Relaxed structures: amorphous Al65Hf19La16 oxide

A learned potential made each cell by melting and quenching, and DFT then relaxed it at 0 K.

A cell of the glass, with its volume free (Al24Hf7La6O59), relaxed in r2SCAN+rVV10:
96
Lattice="10.6241 0 0 0 10.6241 0 0 0 10.6241" pbc="T T T"
Hf 10.278 3.3 0.029
O 6.41 1.677 0.218
O 4.847 8.913 0.286
O 7.7 9.297 0.453
Hf 2.601 4.837 0.635
Al 7.949 5.31 0.841
O 9.011 6.806 0.79
O 9.466 1.7 0.906
Al 1.336 9.444 0.892
Al 2.227 1.807 1.148
O 3.928 1.641 1.217
Al 5.24 2.948 1.231
Al 3.803 7.594 1.224
Al 8.767 8.386 1.54
O 10.193 9.407 1.517
O 1.21 0.496 1.622
O 1.404 3.33 1.843
O 6.663 4.626 1.835
O 9.264 4.494 1.925
O 2.645 8.801 1.948
La 5.847 10.534 1.909
O 4.133 4.218 1.996
O 2.439 6.253 1.99
Al 9.992 0.484 2.078
O 5.075 7.13 2.291
Al 5.308 5.473 2.653
O 8.099 0.425 2.758
O 5.837 2.229 2.846
O 7.922 7.974 2.945
La 8.013 2.852 3.202
Al 9.732 5.303 3.483
Al 1.288 3.438 3.624
O 0.26 6.54 3.596
O 10.197 1.101 3.719
Al 1.96 6.226 3.692
Al 2.969 9.008 3.699
O 4.438 9.956 3.779
O 2.153 1.994 4.122
O 10.307 3.786 4.271
O 2.345 4.637 4.35
O 5.326 5.141 4.378
O 8.262 5.641 4.411
Al 8.485 0.126 4.484
Al 1.075 0.725 4.539
La 4.33 2.931 4.519
O 2.866 7.449 4.627
O 1.639 9.711 4.569
Hf 8.208 7.852 4.86
O 9.545 9.45 4.857
O 7.045 9.682 4.908
Al 5.362 9.955 5.29
O 6.597 3.211 5.44
O 8.355 1.377 5.719
Hf 6.786 5.234 5.796
O 5.326 0.934 6.02
O 6.841 7.177 6.108
O 0.575 0.672 6.235
O 9.855 7.462 6.18
O 4.362 8.982 6.333
Hf 0.308 9.252 6.268
Al 6.801 1.797 6.442
Al 3.333 7.585 6.369
La 10.299 2.807 6.686
O 8.626 4.81 7.049
O 3.611 5.943 6.982
O 2.262 2.998 7.094
O 0.694 5.166 7.082
Al 9.879 6.07 7.168
Al 2.329 4.768 7.252
O 1.968 8.36 7.397
O 6.278 4.878 7.815
O 7.007 2.034 8.164
O 10.315 9.581 8.185
La 4.199 10.002 8.477
O 4.976 7.611 8.575
O 4.231 1.733 8.733
Al 7.87 5.216 8.707
O 6.581 9.814 8.719
Al 2.801 2.715 8.763
O 9.344 6.474 8.795
O 9.982 2.363 8.919
Hf 4.758 5.666 8.909
Al 1.132 8.916 8.927
O 2.965 4.518 8.967
Al 5.761 2.391 9.351
La 8.434 0.522 9.468
Hf 6.413 8.221 9.891
O 2.132 9.969 9.896
O 6.832 6.18 9.977
O 8.511 4.268 10.092
O 1.786 2.578 10.201
O 5.146 3.84 10.176
Al 10.323 6.577 10.267
O 0.793 7.931 10.334
O 0.665 5.134 10.515
O 3.738 6.377 10.547

A cell of the glass, with its volume free (Al24Hf7La6O59), relaxed in r2SCAN+rVV10:
96
Lattice="10.2986 0 0 0 10.2986 0 0 0 10.2986" pbc="T T T"
O 4.726 7.608 0.006
O 3.876 1.81 0.184
O 2.945 9.515 0.209
O 7.997 6.112 0.371
La 0.056 6.004 0.517
O 0.89 1.242 0.644
O 6.675 1.814 0.779
O 8.894 3.47 0.902
O 0.212 8.928 1.015
Al 4.751 9.118 0.963
Al 0.359 2.959 1.101
O 8.795 0.421 1.372
O 3.545 4.056 1.427
O 6.23 4.304 1.405
Al 2.019 8.595 1.49
Al 8.181 2.05 1.795
Hf 5.015 2.673 1.764
La 8.112 8.323 1.949
O 1.912 6.844 1.987
O 6.132 9.466 2.079
Al 0.032 0.244 2.325
O 1.027 4.14 2.385
O 3.728 8.736 2.419
O 10.055 2.033 2.722
O 9.612 6.7 2.682
O 1.634 9.889 2.789
Hf 2.857 5.242 2.881
O 4.7 6.258 2.889
Al 6.098 5.147 3.068
O 4.543 1.076 3.234
Al 6.171 0.278 3.417
O 7.23 1.749 3.37
O 5.048 3.736 3.587
O 7.731 4.311 3.582
Al 2.987 0.215 3.734
O 9.475 9.622 3.651
Al 8.698 5.746 3.795
Al 4.155 7.72 3.843
O 7.152 6.674 3.877
Hf 0.743 3.108 4.226
O 2.146 1.663 4.441
La 0.821 7.846 4.424
O 2.797 6.703 4.486
Al 7.762 2.921 4.648
O 2.395 4.292 4.701
O 6.732 9.659 4.773
O 3.379 9.245 4.889
O 9.977 5.453 4.954
O 9.389 2.765 5.269
O 5.073 7.531 5.361
Al 9.22 9.729 5.394
La 4.171 2.735 5.514
Al 6.901 7.548 5.56
O 8.782 7.981 5.697
O 0.614 9.825 5.992
O 6.905 3.04 6.183
O 8.38 0.6 6.331
O 4.817 4.809 6.349
Hf 3.085 5.793 6.345
Al 4.519 9.02 6.29
O 4.954 0.547 6.366
Al 6.72 0.08 6.525
O 7.34 6.063 6.737
Hf 9.356 6.041 6.824
O 1.123 6.998 6.756
O 6.37 8.704 7.017
Al 1.094 0.425 7.435
O 0.363 2.006 7.494
Al 6.163 4.178 7.528
O 2.288 4.277 7.457
Hf 8.583 2.304 7.559
O 9.698 4.289 7.671
O 3.745 9.197 7.879
O 4.81 2.899 8.031
O 3.767 6.624 7.984
O 6.702 0.98 8.12
Al 0.897 3.533 8.183
Al 0.735 7.866 8.284
O 2.507 1.089 8.378
Hf 4.633 0.928 8.486
O 9.526 7.032 8.588
O 7.505 3.558 8.709
O 0.487 9.583 8.659
La 6.753 7.375 8.941
O 5.899 5.182 9.093
Al 3.442 7.965 9.124
O 8.877 1.198 9.26
La 3.723 4.615 9.443
O 1.822 7.298 9.55
Al 7.203 0.526 9.819
O 1.083 3.808 9.932
O 8.056 9.17 9.902
O 5.52 10.065 9.91
Al 9.681 10.073 10.045
Al 2.398 0.893 10.157
Al 7.351 4.448 10.292

A cell of the glass, with its volume free (Al24Hf7La6O59), relaxed in r2SCAN+rVV10:
96
Lattice="10.5092 0 0 0 10.5092 0 0 0 10.5092" pbc="T T T"
O 8.195 3.216 0.041
Al 3.837 4.365 0.158
Al 7.136 4.622 0.225
O 1.373 7.001 0.309
O 1.852 4.553 0.44
La 7.544 0.759 0.503
O 9.342 8.195 0.718
La 5.239 8.306 0.67
La 0.046 2.937 1.333
O 1.279 9.361 1.309
O 3.036 0.998 1.441
O 9.69 0.722 1.514
O 3.748 6.016 1.461
Al 1.965 5.927 1.602
Al 10.08 9.52 1.623
O 4.294 3.531 1.79
O 6.819 4.716 1.944
O 6.363 10.032 1.973
Al 2.518 10.023 2.294
O 3.869 8.982 2.409
La 8.553 6.706 2.548
O 5.985 7.152 2.491
O 6.984 1.831 2.568
Al 3.498 2.251 2.67
O 0.879 5.438 2.88
Hf 5.052 5.27 2.957
Al 7.304 3.423 3.074
O 1.805 2.628 3.164
O 9.696 8.77 3.171
O 8.92 4.098 3.332
Al 6.105 0.506 3.532
Al 4.693 8.062 3.695
O 4.356 1.188 3.873
O 1.747 10.35 3.867
O 3.352 4.751 4.087
Al 1.62 4.465 4.182
O 6.129 3.954 4.272
O 2.95 7.663 4.341
O 5.732 9.304 4.473
Al 1.065 1.649 4.587
O 5.056 6.52 4.608
Al 9.886 9.485 4.721
O 7.916 6.973 4.818
O 10.068 0.745 4.916
Al 9.409 4.062 5.018
Al 2.068 8.991 4.978
O 6.684 1.282 5.15
O 0.484 3.378 5.065
Al 3.43 6.159 5.31
Al 7.009 8.419 5.275
O 8.33 9.546 5.486
Al 3.805 0.84 5.617
O 2.368 1.81 5.728
O 1.707 5.616 5.738
O 0.528 8.457 5.687
O 8.331 3.066 5.902
O 9.477 5.452 6.116
O 3.143 9.734 6.139
Hf 6.153 3.239 6.175
Hf 8.357 0.945 6.298
Al 7.981 6.408 6.599
O 4.474 4.364 6.727
O 4.74 1.742 6.841
O 3.781 6.926 6.884
O 6.719 7.715 6.886
Hf 0.436 6.675 6.956
O 6.957 5.07 7.261
O 9.871 1.473 7.565
La 2.49 3.27 7.575
O 7.033 2.319 7.827
O 5.019 9.869 7.826
O 7.372 10.388 7.764
Hf 3.472 8.618 7.892
Al 5.898 0.936 8.014
O 9.114 7.112 7.997
Hf 5.107 5.764 8.08
Al 6.471 8.869 8.189
O 0.663 5.078 8.313
O 2.21 0.936 8.429
La 9.099 3.597 8.355
O 1.612 7.592 8.422
Al 0.457 0.853 8.796
O 5.067 7.642 8.883
O 3.344 5.374 9.096
O 0.196 9.778 9.421
Al 1.706 5.824 9.522
O 0.316 2.376 9.725
O 3.549 2.877 9.681
Al 8.633 7.554 9.738
O 7.262 8.667 9.741
O 5.459 0.875 9.771
O 5.58 4.819 9.945
O 3.102 9.287 9.876
Hf 3.495 0.95 9.969
Al 1.38 8.68 10.126
O 8.193 5.979 10.425

A cell of the glass, with its volume free (Al24Hf7La6O59), relaxed in r2SCAN+rVV10:
96
Lattice="10.5766 0 0 0 10.5766 0 0 0 10.5766" pbc="T T T"
Al 1.541 6.897 0.016
Al 0.445 1.95 0.052
O 4.087 1.032 0.387
O 3.17 6.514 0.478
O 6.597 0.484 0.7
O 3.852 3.973 0.728
O 10.533 7.148 0.729
Al 7.001 9.433 0.712
O 7.581 6.408 0.793
Al 2.879 2.501 0.919
O 5.751 8.234 0.986
O 1.578 0.895 1.149
O 1.18 3.322 1.102
O 9.598 1.385 1.202
Al 8.138 2.555 1.153
O 3.109 9.132 1.279
O 8.527 9.005 1.4
Al 4.085 7.576 1.598
O 9.153 3.956 1.681
Al 5.337 1.155 1.818
O 6.498 2.584 1.901
Al 9.76 7.971 2.052
Al 0.194 3.934 2.427
O 5.077 6.336 2.377
O 0.381 9.163 2.497
O 3.687 2.077 2.569
Hf 6.987 6.901 2.742
Hf 0.168 0.67 2.785
Al 2.125 9.082 2.757
La 4.933 4.144 2.91
O 0.754 5.436 3.144
O 2.825 7.546 3.163
O 5.281 0.132 3.263
O 9.107 6.972 3.3
O 0.323 2.573 3.591
O 2.012 0 3.668
O 6.9 5.243 3.897
Al 2.131 6.151 4.011
O 6.623 8.367 3.955
O 9.535 0.679 4.403
Hf 3.635 0.995 4.353
Al 10.055 6.101 4.541
O 3.299 5.007 4.585
Al 5.97 9.776 4.621
O 5.067 2.423 4.866
Al 9.684 2.62 4.942
O 9.614 4.409 4.898
O 7.866 2.712 5.149
O 0.986 6.761 5.274
O 4.417 10.015 5.52
Hf 7.707 4.736 5.611
O 6.999 0.17 5.742
Al 6.464 1.891 5.816
O 8.732 6.459 5.911
O 2.706 1.575 6.034
Hf 9.248 0.133 6.328
La 3.744 3.81 6.487
O 9.985 2.046 6.697
O 5.85 5.443 6.81
O 0.49 10.228 6.885
O 3.754 7.959 7.225
O 6.55 8.047 7.15
Al 4.092 9.725 7.243
O 5.983 2.792 7.264
O 1.558 3.466 7.295
O 8.663 9.073 7.321
Al 8.323 7.291 7.412
La 1.516 7.043 7.512
Hf 1.399 1.391 7.579
O 8.243 4.032 7.631
Al 5.215 7.004 7.551
Al 7.025 9.641 7.902
O 8.206 0.813 8.118
O 5.471 10.371 8.131
Al 6.655 4.623 8.223
O 2.911 0.008 8.252
Al 8.902 2.518 8.374
O 9.904 7.199 8.363
O 3.18 5.013 8.54
O 7.524 6.217 8.738
Al 1.675 3.986 8.972
O 10.418 3.006 9.265
O 5.089 6.753 9.322
La 5.756 1.849 9.434
O 0.619 0.481 9.489
O 5.622 4.236 9.526
O 2.296 2.391 9.613
O 1.007 5.53 9.571
O 7.317 8.851 9.596
La 9.826 9.184 9.58
O 1.636 8.451 9.66
O 7.957 2.809 9.965
Al 4.18 5.233 10.032
Al 6.616 7.173 10.089
La 9.272 5.233 10.151
Hf 2.526 10.34 10.257

A cell of the glass, with its volume free (Al24Hf8La6O61), relaxed in r2SCAN+rVV10:
99
Lattice="10.6101 0 0 0 10.6101 0 0 0 10.6101" pbc="T T T"
O 9.153 2.524 0.222
Al 0.18 3.213 0.189
Hf 5.097 0.297 0.344
O 2.994 4.71 0.335
La 4.378 6.904 0.429
Al 1.49 8.606 0.406
Al 9.208 9.479 0.444
O 6.812 4.53 0.641
O 5.87 9.049 0.621
O 3.045 9.527 0.61
O 0.08 4.871 0.696
O 6.549 1.442 0.806
O 0.29 9.854 0.778
La 8.706 6.243 0.86
O 1.102 2.025 1.086
O 1.883 7.069 1.088
Al 1.678 5.344 1.205
Al 8.04 1.92 1.535
O 8.315 8.634 1.717
O 6.518 6.606 1.971
Al 6.514 8.379 2.161
O 4.327 0.38 2.302
O 8.883 0.626 2.407
Al 3.359 9.55 2.405
Hf 6.094 4.574 2.491
O 4.58 3.089 2.714
O 7.694 3.184 2.742
O 4.436 8.197 2.673
O 1.773 4.474 2.81
O 4.229 5.602 2.914
La 0.56 1.095 3.049
O 1.786 9.716 3.082
Al 3.39 4.144 3.413
O 9.29 5.517 3.412
Al 8.551 9.862 3.522
Al 4.421 1.526 3.595
O 6.915 9.167 3.702
O 9.956 8.934 3.968
O 1.674 6.88 4.109
Hf 0.441 5.178 4.157
O 10.38 3.207 4.339
O 2.837 1.491 4.431
Hf 3.807 7.109 4.381
O 6.566 4.691 4.513
O 5.781 1.596 4.617
Hf 8.455 3.711 4.572
Hf 1.09 8.757 4.786
O 5.725 7.074 4.912
O 3.253 8.941 5.024
O 8.439 0.142 5.147
O 3.7 4.047 5.161
Al 6.617 8.538 5.309
O 0.647 0.109 5.659
Al 6.938 6.011 5.836
Al 6.837 0.787 5.97
Al 2.065 1.136 5.984
O 7.557 2.647 5.968
O 1.212 5.081 6.027
Hf 5.567 3.273 6.094
O 8.582 5.203 6.111
O 5.95 9.741 6.327
O 3.5 6.649 6.454
O 7.525 7.577 6.479
Al 9.569 0.05 6.633
O 1.471 2.686 6.553
Al 2.621 4.035 6.595
O 1.245 8.042 6.763
O 5.531 1.534 7
O 5.829 5.155 6.962
Al 1.583 6.356 7.177
La 3.693 9.002 7.352
O 7.9 0.517 7.476
O 2.857 0.624 7.497
O 9.539 9.149 7.497
O 3.878 3.191 7.634
Al 0.333 2.791 7.84
Al 9.1 5.305 7.83
Al 4.476 5.926 7.871
O 10.325 1.156 8.026
O 2.663 5.2 8.148
O 10.562 6.319 8.089
Al 4.347 1.451 8.235
O 9.466 3.6 8.178
Al 10.573 8.112 8.412
La 7.285 8.969 8.443
O 4.837 7.463 8.727
O 6.796 2.907 8.864
Hf 8.367 1.778 8.965
O 5.004 10.496 8.981
O 7.873 5.682 9.069
O 1.464 8.69 9.245
O 1.257 3.071 9.322
Al 3.346 3.825 9.449
O 4.896 4.939 9.372
Al 6.605 4.489 9.507
La 1.62 0.65 9.81
O 3.785 1.985 9.895
O 9.437 8.044 9.946
O 8.372 10.607 10.01
